Relaxed structures: TiNBr on SiH

In the stack, the two sheets are strained by up to about 3% to share a cell.

The stack (Br24H24N24Si24Ti24), relaxed in r2SCAN+rVV10:
120
Lattice="10.2619 0 0 2.6531 15.2237 0 0 0 25.9511" pbc="T T F"
H -0.001 -0.001 7.001
H 3.641 1.267 7.001
H 7.283 2.536 7.001
H 0.663 3.805 7.001
H 4.304 5.073 7.001
H 7.947 6.342 7
H 1.325 7.61 7
H 4.967 8.879 7
H 8.609 10.148 7.001
H 12.25 11.417 7
H 5.631 12.685 7.001
H 9.272 13.954 7.001
Si 3.637 1.263 8.494
Si 7.279 2.532 8.494
Si 10.921 3.8 8.493
Si 4.3 5.069 8.493
Si 7.943 6.337 8.493
Si 11.584 7.606 8.492
Si 4.963 8.875 8.492
Si 8.606 10.143 8.493
Si 12.247 11.412 8.492
Si 5.627 12.68 8.494
Si 9.269 13.949 8.494
Si 12.911 15.217 8.494
Si 8.06 0.43 9.218
Si 1.44 1.698 9.219
Si 5.081 2.967 9.217
Si 8.724 4.236 9.217
Si 2.103 5.505 9.217
Si 5.745 6.773 9.212
Si 9.387 8.041 9.216
Si 2.765 9.31 9.212
Si 6.408 10.577 9.214
Si 10.049 11.848 9.216
Si 3.429 13.114 9.216
Si 7.071 14.384 9.218
H 8.055 0.424 10.71
H 1.436 1.692 10.711
H 5.078 2.963 10.709
H 8.722 4.23 10.708
H 2.099 5.501 10.709
H 5.743 6.768 10.701
H 9.383 8.035 10.707
H 2.76 9.306 10.701
H 6.404 10.57 10.705
H 10.043 11.842 10.707
H 3.424 13.108 10.707
H 7.066 14.378 10.711
Br 4.378 1.436 13.458
Br 9.51 1.439 13.458
Br 2.256 3.973 13.458
Br 7.383 3.975 13.46
Br 5.26 6.511 13.469
Br 10.395 6.512 13.457
Br 3.144 9.049 13.469
Br 8.27 9.053 13.458
Br 6.147 11.593 13.463
Br 11.283 11.587 13.461
Br 4.026 14.129 13.462
Br 9.156 14.124 13.456
Ti 0.311 0.17 15.454
Ti 5.441 0.17 15.453
Ti 3.318 2.707 15.454
Ti 8.449 2.707 15.455
Ti 1.195 5.244 15.454
Ti 6.326 5.244 15.456
Ti 4.202 7.782 15.458
Ti 9.334 7.781 15.454
Ti 2.079 10.319 15.456
Ti 7.21 10.319 15.455
Ti 5.087 12.856 15.455
Ti 10.217 12.857 15.454
N 1.814 1.439 15.851
N 6.944 1.438 15.851
N 4.821 3.976 15.851
N 9.952 3.976 15.851
N 2.698 6.513 15.851
N 7.829 6.513 15.851
N 5.706 9.05 15.851
N 10.837 9.05 15.851
N 3.583 11.588 15.851
N 8.714 11.588 15.851
N 6.59 14.125 15.851
N 11.721 14.125 15.85
N 4.379 1.438 16.57
N 9.51 1.439 16.571
N 2.256 3.976 16.571
N 7.387 3.976 16.572
N 5.264 6.513 16.572
N 10.395 6.513 16.571
N 3.14 9.05 16.572
N 8.271 9.05 16.571
N 6.148 11.588 16.572
N 11.279 11.588 16.571
N 4.024 14.126 16.571
N 9.156 14.125 16.57
Ti 2.876 0.17 16.97
Ti 8.007 0.17 16.969
Ti 0.752 2.707 16.97
Ti 5.883 2.707 16.97
Ti 3.76 5.245 16.97
Ti 8.891 5.245 16.97
Ti 1.637 7.782 16.97
Ti 6.768 7.781 16.97
Ti 4.645 10.319 16.97
Ti 9.776 10.319 16.97
Ti 2.521 12.857 16.97
Ti 7.652 12.857 16.97
Br 1.814 1.439 18.96
Br 6.945 1.439 18.96
Br 4.821 3.976 18.959
Br 9.952 3.976 18.959
Br 2.698 6.513 18.959
Br 7.829 6.513 18.959
Br 5.705 9.05 18.96
Br 10.836 9.05 18.96
Br 3.582 11.588 18.96
Br 8.713 11.588 18.96
Br 6.59 14.125 18.96
Br 11.721 14.125 18.96
